Relaxed structures from a DFT study of W at the coincidence interface of Rh(111) with N-terminated TiN(111)

They can include metastable forms and reference structures, such as a clean host or a free molecule. Learned potentials proposed many of the starting structures, and made any amorphous part.

A periodic cell (N52Rh95Ti39W), relaxed in r2SCAN with the first 42 atoms held:
187
Lattice="10.7495 0 0 -5.3747 9.3093 0 -5.3747 3.1031 21.6533" pbc="T T T"
Ti 5.374 3.112 17.783
Ti -2.484 3.81 17.783
Ti 0.38 4.551 17.793
Ti 3.301 5.223 17.793
Ti -4.519 5.936 17.786
Ti -1.626 6.723 17.834
Ti 1.259 7.416 17.793
Ti -6.606 8.067 17.834
Ti -0.823 9.596 17.786
Ti -8.7 10.267 17.783
Ti -5.842 10.967 17.786
Ti -2.952 11.709 17.834
Ti -3.728 8.833 17.927
N 0.761 2.892 18.72
N 3.7 3.566 18.724
N -1.254 5.034 18.724
N 1.647 5.73 18.673
N -6.202 6.382 18.72
N -0.368 7.916 18.72
N 2.494 8.59 18.724
N -3.282 7.118 18.843
N -5.437 9.304 18.843
N -2.466 10.077 18.843
N -4.146 4.289 18.853
N 0.416 10.743 18.853
N -7.455 11.467 18.853
Rh -2.357 3.338 20.601
Rh 0.396 3.372 20.629
Rh 3.08 3.438 20.626
Rh -5.03 3.458 20.601
Rh -1.055 5.634 20.626
Rh -6.436 5.826 20.629
Rh -3.788 5.757 20.551
Rh -2.447 7.959 20.623
Rh 0.23 7.992 20.629
Rh -7.835 8.117 20.626
Rh -5.126 8.16 20.623
Rh -1.035 10.319 20.551
Rh -9.172 10.393 20.601
Rh -6.362 10.422 20.551
Rh -3.612 10.38 20.623
Rh 1.647 5.73 20.652
Rh 2.967 1.829 1.141
Rh 0.282 1.859 1.135
Rh 1.603 4.165 1.131
Rh -2.406 6.531 1.135
Rh 3.016 6.484 1.134
Rh 5.669 6.492 1.138
Rh 0.301 6.551 1.132
Rh -1.034 8.845 1.136
Rh 4.355 8.833 1.139
Rh 5.677 1.847 1.157
Rh 8.361 1.857 1.16
Rh 4.31 4.144 1.152
Rh -1.074 4.212 1.151
Rh 7.008 4.178 1.156
Rh -3.737 8.837 1.156
Rh 1.679 8.841 1.155
Rh -1.051 1.077 3.338
Rh 1.634 1.081 3.33
Rh 4.314 1.083 3.337
Rh 7.007 1.076 3.348
Rh -2.394 3.412 3.343
Rh 0.282 3.416 3.305
Rh 2.969 3.408 3.342
Rh 5.67 3.415 3.32
Rh -3.736 5.74 3.334
Rh -1.051 5.741 3.337
Rh 1.633 5.732 3.334
Rh 4.319 5.734 3.33
Rh -5.079 8.062 3.33
Rh -2.396 8.055 3.307
Rh 0.288 8.058 3.329
Rh 2.981 8.054 3.343
Rh -1.06 2.627 5.527
Rh 1.63 2.624 5.537
Rh 4.308 2.626 5.548
Rh 6.998 2.632 5.539
Rh -2.407 4.956 5.542
Rh 0.279 4.951 5.521
Rh 2.976 4.958 5.522
Rh 5.668 4.956 5.524
Rh -3.741 7.291 5.535
Rh -1.064 7.294 5.528
Rh 1.623 7.29 5.527
Rh 4.326 7.283 5.536
Rh -5.092 9.614 5.535
Rh -2.406 9.632 5.549
Rh 0.283 9.622 5.523
Rh 2.972 9.623 5.545
Rh 0.309 1.835 7.726
Rh 8.332 1.814 7.74
Rh 5.6 1.876 7.741
Rh -1.038 4.152 7.709
Rh 1.646 4.164 7.712
Rh 4.311 4.203 7.708
Rh 7.026 4.196 7.733
Rh -2.391 6.511 7.723
Rh 0.28 6.504 7.707
Rh 2.962 6.517 7.706
Rh 5.671 6.539 7.727
Rh 1.581 8.838 7.716
Rh 4.301 8.836 7.727
Rh -3.74 8.861 7.703
Rh -1.097 8.857 7.722
W 2.967 1.872 7.772
Rh -2.371 3.308 9.885
Rh 0.344 3.355 9.902
Rh 3.031 3.503 9.886
Rh 5.71 3.512 9.904
Rh -1.044 5.641 9.881
Rh -3.695 5.713 9.949
Rh 1.623 5.745 9.864
Rh 4.328 5.843 9.89
Rh -2.454 8.002 9.928
Rh 0.192 8.022 9.892
Rh -5.13 8.134 9.917
Rh 2.875 8.102 9.882
Rh -3.713 10.381 9.896
Rh -1.127 10.416 9.914
Rh 1.464 10.396 9.934
Rh -6.504 10.363 9.966
N -2.007 2.151 11.678
N -4.164 4.336 11.687
N -3.303 7.174 11.672
N -5.364 9.302 11.683
N -2.487 10.03 11.668
N 0.425 10.706 11.728
N 0.812 2.86 11.794
N 3.675 3.527 11.801
N -1.246 5.079 11.797
N 1.654 5.724 11.847
N 4.554 6.423 11.798
N -0.393 7.899 11.801
N 2.543 8.569 11.803
Ti 7.046 2.63 12.614
Ti 4.136 1.857 12.728
Ti -0.835 3.394 12.684
Ti 2.046 4.038 12.734
Ti 4.928 4.734 12.679
Ti -2.927 5.526 12.731
Ti 0.001 6.237 12.724
Ti 2.917 6.907 12.727
Ti -4.965 7.647 12.738
Ti -2.07 8.35 12.736
Ti 0.884 9.062 12.695
Ti -6.977 9.799 12.738
Ti -4.119 10.5 12.752
N 5.384 3.1 14.03
N -2.485 3.816 14.024
N 2.075 10.272 14.036
N 2.477 2.375 14.072
N 0.408 4.533 14.084
N 3.311 5.246 14.084
N -4.543 5.974 14.056
N -1.662 6.694 14.067
N 1.243 7.404 14.088
N -6.602 8.118 14.07
N -3.719 8.831 14.063
N -0.835 9.549 14.06
N -5.782 10.972 14.059
Ti -4.139 4.283 15.234
Ti 0.431 10.746 15.24
Ti -7.45 11.471 15.236
Ti 0.803 2.847 15.265
Ti 3.724 3.551 15.258
Ti -1.268 5.024 15.258
Ti 1.652 5.726 15.261
Ti -6.178 6.432 15.262
Ti -3.305 7.179 15.29
Ti -0.418 7.902 15.263
Ti 2.504 8.61 15.263
Ti -5.363 9.294 15.294
Ti -2.497 10.023 15.291
N 2.062 4.054 16.435
N -0.006 6.211 16.435
N 2.896 6.922 16.435
N -3.724 2.627 16.462
N -0.843 3.34 16.454
N 4.968 4.766 16.454
N -2.902 5.483 16.466
N -4.957 7.643 16.501
N -2.078 8.358 16.499
N 0.827 9.082 16.453
N -7.036 9.796 16.467
N -4.138 10.493 16.5
N -1.233 11.218 16.467

A periodic cell (N52Rh95Ti39W), relaxed in r2SCAN with the first 42 atoms held:
187
Lattice="10.7495 0 0 -5.3747 9.3093 0 -5.3747 3.1031 21.6533" pbc="T T T"
Ti 5.374 3.112 17.783
Ti -2.484 3.81 17.783
Ti 0.38 4.551 17.793
Ti 3.301 5.223 17.793
Ti -4.519 5.936 17.786
Ti -1.626 6.723 17.834
Ti 1.259 7.416 17.793
Ti -6.606 8.067 17.834
Ti -0.823 9.596 17.786
Ti -8.7 10.267 17.783
Ti -5.842 10.967 17.786
Ti -2.952 11.709 17.834
Ti -3.728 8.833 17.927
N 0.761 2.892 18.72
N 3.7 3.566 18.724
N -1.254 5.034 18.724
N 1.647 5.73 18.673
N -6.202 6.382 18.72
N -0.368 7.916 18.72
N 2.494 8.59 18.724
N -3.282 7.118 18.843
N -5.437 9.304 18.843
N -2.466 10.077 18.843
N -4.146 4.289 18.853
N 0.416 10.743 18.853
N -7.455 11.467 18.853
Rh -2.357 3.338 20.601
Rh 0.396 3.372 20.629
Rh 3.08 3.438 20.626
Rh -5.03 3.458 20.601
Rh -1.055 5.634 20.626
Rh -6.436 5.826 20.629
Rh -3.788 5.757 20.551
Rh -2.447 7.959 20.623
Rh 0.23 7.992 20.629
Rh -7.835 8.117 20.626
Rh -5.126 8.16 20.623
Rh -1.035 10.319 20.551
Rh -9.172 10.393 20.601
Rh -6.362 10.422 20.551
Rh -3.612 10.38 20.623
Rh 1.647 5.73 20.652
Rh 2.974 1.826 1.136
Rh 0.288 1.859 1.136
Rh 1.609 4.162 1.132
Rh -2.399 6.531 1.136
Rh 0.307 6.546 1.131
Rh 3.022 6.481 1.132
Rh 5.677 6.488 1.136
Rh -1.028 8.842 1.137
Rh 4.362 8.831 1.136
Rh 5.684 1.846 1.159
Rh 8.367 1.857 1.159
Rh 4.32 4.139 1.154
Rh -1.067 4.209 1.154
Rh 7.015 4.175 1.159
Rh -3.729 8.834 1.17
Rh 1.686 8.84 1.154
Rh -1.042 1.07 3.335
Rh 1.645 1.075 3.326
Rh 4.329 1.079 3.335
Rh 7.022 1.071 3.345
Rh -2.381 3.407 3.344
Rh 0.305 3.406 3.325
Rh 2.984 3.406 3.339
Rh 5.673 3.404 3.343
Rh -3.723 5.733 3.335
Rh -1.035 5.734 3.339
Rh 1.647 5.731 3.332
Rh 4.331 5.731 3.325
Rh -5.07 8.056 3.325
Rh -2.384 8.06 3.325
Rh 0.304 8.053 3.325
Rh 2.991 8.05 3.339
Rh -1.042 2.619 5.527
Rh 1.64 2.606 5.505
Rh 4.332 2.627 5.543
Rh 7.021 2.627 5.539
Rh -2.385 4.954 5.543
Rh 0.299 4.95 5.521
Rh 2.995 4.953 5.521
Rh 5.684 4.957 5.526
Rh -3.724 7.284 5.539
Rh -1.056 7.296 5.504
Rh 1.645 7.286 5.52
Rh 4.354 7.288 5.505
Rh -5.072 9.604 5.539
Rh -2.389 9.611 5.539
Rh 0.297 9.614 5.527
Rh 2.99 9.609 5.544
Rh 0.321 1.827 7.727
Rh 8.367 1.809 7.74
Rh 2.985 1.875 7.729
Rh 5.639 1.872 7.74
Rh -1.023 4.142 7.708
Rh -3.692 4.203 7.739
Rh 1.656 4.199 7.722
Rh 4.356 4.215 7.707
Rh -2.363 6.5 7.73
Rh 0.313 6.488 7.722
Rh 2.968 6.507 7.723
Rh 5.69 6.535 7.727
Rh -3.728 8.833 7.715
Rh -1.071 8.83 7.726
Rh 1.605 8.836 7.708
Rh 4.317 8.818 7.73
W 1.647 5.731 9.848
Rh -2.33 3.302 9.896
Rh 0.389 3.361 9.9
Rh 3.059 3.502 9.896
Rh 5.737 3.501 9.894
Rh -0.989 5.622 9.896
Rh 4.328 5.827 9.9
Rh -2.422 8.004 9.916
Rh 0.221 8.004 9.901
Rh -5.103 8.119 9.916
Rh 2.869 8.068 9.897
Rh -3.664 10.382 9.916
Rh 1.529 10.39 9.898
Rh -3.67 5.706 9.988
Rh -6.468 10.348 9.984
Rh -1.051 10.448 9.982
N -2.017 2.155 11.677
N -4.174 4.346 11.676
N -3.312 7.171 11.663
N -5.377 9.304 11.664
N -2.495 10.026 11.663
N 0.383 10.693 11.677
N 0.8 2.869 11.804
N 3.662 3.544 11.81
N -1.255 5.079 11.81
N 1.646 5.73 11.812
N 4.546 6.429 11.804
N -0.408 7.894 11.804
N 2.533 8.57 11.812
Ti 7.022 2.628 12.588
Ti 4.117 1.862 12.74
Ti -0.849 3.393 12.687
Ti 2.039 4.024 12.746
Ti 4.92 4.738 12.687
Ti -2.938 5.524 12.743
Ti -0.028 6.245 12.747
Ti 2.927 6.925 12.747
Ti -4.97 7.653 12.739
Ti -2.086 8.349 12.74
Ti 0.868 9.063 12.688
Ti -6.99 9.805 12.742
Ti -4.131 10.499 12.738
N 5.375 3.102 14.022
N -2.495 3.816 14.021
N 2.06 10.275 14.022
N 2.469 2.377 14.067
N 0.404 4.537 14.085
N 3.3 5.25 14.085
N -4.55 5.976 14.057
N -1.669 6.694 14.067
N 1.235 7.402 14.085
N -6.61 8.119 14.068
N -3.729 8.833 14.059
N -0.843 9.551 14.056
N -5.791 10.973 14.057
Ti -4.146 4.281 15.233
Ti 0.424 10.748 15.233
Ti -7.463 11.473 15.233
Ti 0.795 2.847 15.266
Ti 3.719 3.556 15.261
Ti -1.272 5.023 15.261
Ti 1.647 5.73 15.262
Ti -6.18 6.433 15.265
Ti -3.304 7.179 15.289
Ti -0.425 7.91 15.265
Ti 2.493 8.612 15.261
Ti -5.373 9.293 15.288
Ti -2.507 10.028 15.288
N 2.057 4.055 16.435
N -0.01 6.212 16.435
N 2.892 6.924 16.435
N -3.728 2.627 16.46
N -0.848 3.34 16.454
N 4.964 4.766 16.455
N -2.907 5.484 16.466
N -4.96 7.644 16.5
N -2.082 8.361 16.5
N 0.823 9.085 16.454
N -7.04 9.797 16.466
N -4.143 10.494 16.5
N -1.238 11.219 16.466

A periodic cell (N52Rh95Ti39W), relaxed in r2SCAN with the first 42 atoms held:
187
Lattice="10.7495 0 0 -5.3747 9.3093 0 -5.3747 3.1031 21.6533" pbc="T T T"
Ti 5.374 3.112 17.783
Ti -2.484 3.81 17.783
Ti 0.38 4.551 17.793
Ti 3.301 5.223 17.793
Ti -4.519 5.936 17.786
Ti -1.626 6.723 17.834
Ti 1.259 7.416 17.793
Ti -6.606 8.067 17.834
Ti -0.823 9.596 17.786
Ti -8.7 10.267 17.783
Ti -5.842 10.967 17.786
Ti -2.952 11.709 17.834
Ti -3.728 8.833 17.927
N 0.761 2.892 18.72
N 3.7 3.566 18.724
N -1.254 5.034 18.724
N 1.647 5.73 18.673
N -6.202 6.382 18.72
N -0.368 7.916 18.72
N 2.494 8.59 18.724
N -3.282 7.118 18.843
N -5.437 9.304 18.843
N -2.466 10.077 18.843
N -4.146 4.289 18.853
N 0.416 10.743 18.853
N -7.455 11.467 18.853
Rh -2.357 3.338 20.601
Rh 0.396 3.372 20.629
Rh 3.08 3.438 20.626
Rh -5.03 3.458 20.601
Rh -1.055 5.634 20.626
Rh -6.436 5.826 20.629
Rh -3.788 5.757 20.551
Rh -2.447 7.959 20.623
Rh 0.23 7.992 20.629
Rh -7.835 8.117 20.626
Rh -5.126 8.16 20.623
Rh -1.035 10.319 20.551
Rh -9.172 10.393 20.601
Rh -6.362 10.422 20.551
Rh -3.612 10.38 20.623
Rh 1.647 5.73 20.652
Rh 2.977 1.833 1.134
Rh 0.289 1.865 1.135
Rh 1.614 4.17 1.135
Rh -2.398 6.539 1.134
Rh 3.026 6.488 1.133
Rh 5.68 6.494 1.138
Rh 0.31 6.555 1.13
Rh -1.025 8.849 1.143
Rh 4.365 8.835 1.139
Rh 5.684 1.854 1.156
Rh 8.372 1.865 1.156
Rh 4.321 4.148 1.156
Rh -1.063 4.213 1.15
Rh 7.014 4.181 1.159
Rh -3.726 8.838 1.156
Rh 1.689 8.845 1.154
Rh -1.037 1.084 3.333
Rh 1.638 1.093 3.305
Rh 4.333 1.089 3.336
Rh 7.035 1.088 3.324
Rh -2.377 3.419 3.342
Rh 0.308 3.418 3.327
Rh 2.986 3.413 3.343
Rh 5.678 3.415 3.346
Rh -3.716 5.749 3.337
Rh -1.032 5.738 3.315
Rh 1.648 5.745 3.333
Rh 4.335 5.745 3.33
Rh -5.063 8.072 3.331
Rh -2.377 8.073 3.33
Rh 0.306 8.068 3.331
Rh 2.996 8.066 3.344
Rh -1.04 2.639 5.53
Rh 1.648 2.635 5.529
Rh 4.343 2.645 5.534
Rh 7.028 2.642 5.538
Rh -2.379 4.974 5.537
Rh 0.301 4.97 5.521
Rh 2.998 4.968 5.529
Rh 5.697 4.968 5.531
Rh -3.721 7.301 5.533
Rh -1.035 7.318 5.543
Rh 1.654 7.306 5.521
Rh 4.347 7.303 5.536
Rh -5.063 9.627 5.535
Rh -2.37 9.623 5.542
Rh 0.296 9.63 5.539
Rh 2.995 9.633 5.541
Rh 0.326 1.846 7.725
Rh 8.362 1.834 7.738
Rh 3.008 1.867 7.719
Rh 5.649 1.885 7.734
Rh -3.684 4.226 7.74
Rh -1.009 4.179 7.71
Rh 1.661 4.205 7.706
Rh 4.358 4.234 7.712
Rh -2.346 6.55 7.725
Rh 0.303 6.541 7.705
Rh 2.99 6.535 7.707
Rh -5.043 6.556 7.728
Rh 4.331 8.847 7.73
Rh -3.696 8.856 7.701
Rh 1.599 8.854 7.719
W -1.042 8.863 7.766
Rh -2.33 3.336 9.886
Rh 0.385 3.369 9.887
Rh 3.074 3.487 9.883
Rh 5.751 3.552 9.906
Rh -1.009 5.659 9.897
Rh 1.665 5.746 9.864
Rh 4.357 5.851 9.886
Rh 0.241 8.039 9.896
Rh -2.409 8.062 9.869
Rh 2.913 8.11 9.887
Rh -5.091 8.153 9.918
Rh -3.668 10.409 9.927
Rh 1.528 10.427 9.925
Rh -1.06 10.466 9.92
Rh -3.655 5.776 9.977
Rh -6.471 10.375 9.953
N -2.022 2.148 11.679
N -4.181 4.322 11.701
N -3.327 7.142 11.705
N -5.378 9.29 11.678
N -2.499 10.013 11.666
N 0.383 10.69 11.694
N 0.797 2.864 11.79
N 3.662 3.528 11.8
N -1.261 5.069 11.798
N 1.64 5.726 11.844
N 4.539 6.412 11.803
N -0.425 7.896 11.791
N 2.526 8.563 11.801
Ti 7.02 2.616 12.602
Ti -0.851 3.384 12.685
Ti 2.031 4.038 12.722
Ti 4.911 4.723 12.691
Ti -2.946 5.508 12.743
Ti -0.018 6.233 12.72
Ti 2.905 6.905 12.729
Ti -4.978 7.634 12.736
Ti -2.095 8.338 12.74
Ti 0.86 9.056 12.69
Ti -6.991 9.795 12.731
Ti -4.134 10.495 12.735
Ti 4.113 1.854 12.752
N 5.371 3.092 14.029
N -2.497 3.807 14.027
N 2.058 10.267 14.026
N 2.465 2.369 14.068
N 0.398 4.53 14.083
N 3.299 5.241 14.087
N -4.556 5.967 14.067
N -1.673 6.686 14.071
N 1.23 7.399 14.083
N -6.614 8.113 14.072
N -3.733 8.826 14.063
N -0.848 9.54 14.059
N -5.794 10.966 14.055
Ti -4.152 4.271 15.237
Ti 0.419 10.74 15.236
Ti -7.462 11.465 15.235
Ti 0.798 2.842 15.261
Ti 3.712 3.548 15.261
Ti -1.275 5.019 15.261
Ti 1.642 5.725 15.259
Ti -6.189 6.429 15.266
Ti -3.313 7.171 15.294
Ti -0.427 7.901 15.261
Ti 2.491 8.608 15.261
Ti -5.373 9.292 15.289
Ti -2.507 10.017 15.292
N 2.055 4.052 16.436
N -0.013 6.207 16.435
N 2.889 6.92 16.435
N -3.729 2.623 16.463
N -0.848 3.336 16.453
N 4.96 4.763 16.454
N -2.908 5.479 16.467
N -4.963 7.64 16.5
N -2.084 8.356 16.5
N 0.822 9.08 16.454
N -7.042 9.792 16.466
N -4.144 10.491 16.5
N -1.241 11.216 16.467

A slab (N52Rh95Ti39W), relaxed in r2SCAN with the first 42 atoms held:
187
Lattice="10.7495 0 0 -5.3747 9.3093 0 0 0 32.72" pbc="T T F"
Ti 4.55 0.288 12.48
Ti 7.422 0.958 12.477
Ti -0.469 1.658 12.48
Ti 2.421 2.4 12.529
Ti 5.373 3.112 12.477
Ti 8.263 3.81 12.477
Ti 0.378 4.551 12.488
Ti 3.299 5.223 12.488
Ti 6.228 5.936 12.48
Ti -1.627 6.724 12.529
Ti 1.257 7.416 12.488
Ti 4.141 8.067 12.529
Ti -3.73 8.833 12.622
N 0.759 2.892 13.415
N 3.698 3.566 13.418
N -1.256 5.034 13.418
N 1.645 5.73 13.367
N 4.545 6.382 13.415
N -0.37 7.916 13.415
N 2.493 8.59 13.418
N 2.907 0.768 13.537
N 5.789 1.435 13.547
N 8.667 2.158 13.547
N 6.601 4.289 13.547
N -3.284 7.118 13.537
N 5.31 9.304 13.537
Rh 4.339 1.011 15.246
Rh 9.76 1.114 15.246
Rh 6.96 5.757 15.246
Rh 1.761 1.071 15.317
Rh 6.95 1.084 15.296
Rh 8.39 3.339 15.296
Rh 0.394 3.373 15.324
Rh 3.078 3.438 15.32
Rh 5.717 3.459 15.296
Rh -1.057 5.635 15.32
Rh 1.645 5.73 15.347
Rh 4.311 5.826 15.324
Rh -2.448 7.959 15.317
Rh 0.228 7.992 15.324
Rh 2.913 8.118 15.32
Rh 5.621 8.16 15.317
N 10.744 0 6.518
N 2.882 0.715 6.518
N 5.777 1.433 6.507
N 8.676 2.148 6.507
N 0.817 2.861 6.508
N 3.711 3.579 6.507
N 6.607 4.301 6.507
N -1.251 5.017 6.507
N 1.645 5.73 6.501
N 4.543 6.448 6.508
N -3.316 7.166 6.518
N -0.426 7.881 6.508
N 2.475 8.595 6.507
Ti 9.091 0.48 7.276
Ti 1.231 1.195 7.286
Ti 4.124 1.907 7.276
Ti 7.02 2.627 7.265
Ti -0.835 3.346 7.268
Ti 2.057 4.058 7.265
Ti 4.95 4.774 7.268
Ti -2.906 5.495 7.276
Ti -0.009 6.209 7.265
Ti 2.887 6.923 7.265
Ti 5.779 7.639 7.286
Ti -2.076 8.356 7.286
Ti 0.821 9.07 7.268
N 4.533 0.24 8.817
N 7.434 0.955 8.805
N -0.419 1.667 8.817
N 2.467 2.384 8.817
N 5.364 3.104 8.805
N 8.261 3.822 8.805
N 0.406 4.534 8.806
N 3.3 5.255 8.805
N 6.195 5.974 8.817
N -1.664 6.691 8.817
N 1.229 7.401 8.805
N 4.132 8.115 8.817
N -3.73 8.833 8.834
Ti 5.792 1.432 9.931
Ti 8.669 2.161 9.931
Ti 0.806 2.869 9.93
Ti 3.71 3.557 9.934
Ti 6.598 4.288 9.931
Ti -1.271 5.028 9.934
Ti 1.644 5.73 9.91
Ti 4.542 6.435 9.93
Ti -0.414 7.887 9.93
Ti 2.494 8.606 9.934
Ti 10.748 0 9.969
Ti 2.88 0.711 9.969
Ti -3.319 7.17 9.969
N -0.842 3.338 11.146
N 2.057 4.056 11.125
N 4.96 4.772 11.145
N -0.011 6.211 11.125
N 2.889 6.924 11.125
N 0.817 9.08 11.146
N 9.083 0.484 11.16
N 1.233 1.187 11.186
N 4.132 1.912 11.16
N 7.019 2.627 11.16
N -2.906 5.486 11.16
N 5.786 7.645 11.186
N -2.084 8.358 11.186
Rh 0.304 0.335 17.486
Rh 3.019 0.279 17.486
Rh 5.674 0.287 17.485
Rh 8.349 0.324 17.485
Rh -1.03 2.63 17.485
Rh 1.681 2.629 17.506
Rh 4.361 2.627 17.485
Rh 7.019 2.626 17.515
Rh -2.4 4.929 17.484
Rh 0.308 4.948 17.507
Rh 2.989 4.963 17.507
Rh 5.666 4.963 17.485
Rh -1.058 7.248 17.506
Rh -3.762 7.265 17.486
Rh 1.637 7.278 17.507
Rh 4.312 7.312 17.506
Rh 0.3 1.847 19.68
Rh 2.992 1.848 19.69
Rh 5.677 1.85 19.684
Rh 8.361 1.852 19.684
Rh -1.037 4.181 19.663
Rh 1.645 4.173 19.701
Rh 4.325 4.182 19.663
Rh 7.018 4.176 19.683
Rh -2.391 6.502 19.69
Rh 0.296 6.507 19.7
Rh 2.991 6.508 19.701
Rh 5.678 6.506 19.68
Rh -3.731 8.832 19.682
Rh -1.046 8.834 19.681
Rh 1.644 8.825 19.663
Rh 4.331 8.837 19.691
Rh 1.645 1.08 21.897
Rh 4.335 1.073 21.886
Rh 7.022 1.088 21.9
Rh 9.707 1.078 21.887
Rh 0.295 3.406 21.892
Rh 2.994 3.401 21.896
Rh 5.687 3.393 21.901
Rh 8.351 3.397 21.899
Rh -1.045 5.725 21.895
Rh 1.646 5.729 21.899
Rh 4.332 5.722 21.892
Rh 7.016 5.728 21.886
Rh -2.382 8.053 21.897
Rh 0.308 8.059 21.892
Rh 2.987 8.061 21.896
Rh 5.67 8.054 21.897
Rh 0.294 0.304 24.066
Rh 2.993 0.3 24.066
Rh 5.69 0.322 24.068
Rh 8.349 0.325 24.071
Rh -1.073 2.629 24.069
Rh 1.642 2.629 24.067
Rh 4.359 2.622 24.069
Rh -2.405 4.931 24.07
Rh 2.993 4.948 24.077
Rh 5.687 4.928 24.067
Rh 0.293 4.952 24.077
Rh -3.733 7.274 24.066
Rh -1.041 7.28 24.067
Rh 1.645 7.288 24.078
Rh 4.328 7.279 24.067
W 7.02 2.627 24.153
Rh 0.312 1.849 26.215
Rh 2.982 1.848 26.215
Rh 5.686 1.856 26.247
Rh 8.354 1.855 26.247
Rh -1.046 4.175 26.235
Rh 1.646 4.171 26.215
Rh 4.338 4.175 26.235
Rh 7.02 4.166 26.247
Rh -2.383 6.513 26.215
Rh 0.298 6.508 26.215
Rh 2.995 6.507 26.216
Rh 5.673 6.513 26.215
Rh -3.729 8.832 26.21
Rh -1.046 8.825 26.215
Rh 1.646 8.837 26.235
Rh 4.339 8.826 26.215
